Relaxed crystal structures

GeSiSe3 (P21/c), relaxed in r2SCAN+D4:
{"group": "P2_1/c", "cell": {"a": 6.868, "b": 11.535, "c": 6.926, "beta": 97.64}, "sites": [["Ge", "4e", 1.1315, 0.0288, 0.7866], ["Si", "4e", 0.31, 0.7722, 0.1691], ["Se", "4e", 0.5262, 0.7536, 0.4489], ["Se", "4e", 0.229, -0.0342, 0.1602], ["Se", "4e", 0.0338, 0.6662, 0.1392]]}

AlGeSe (R-3m), relaxed in vdW-DF-cx:
{"group": "R-3m", "cell": {"a": 3.866, "c": 33.715}, "sites": [["Al", "6c", 0, 0, 0.2528], ["Ge", "6c", 0, 0, 0.1801], ["Se", "6c", 0, 0, 0.3812]]}

Ga2SeS (Pnma), relaxed in r2SCAN+D4:
{"group": "Pnma", "cell": {"a": 15.999, "b": 3.666, "c": 6.348}, "sites": [["Ga", "4c", 0.1739, 0.75, 0.0723], ["Ga", "4c", 0.174, 0.25, 0.5796], ["Se", "4c", 0.0994, 0.75, 0.4094], ["S", "4c", 0.1095, 0.25, 0.9091]]}
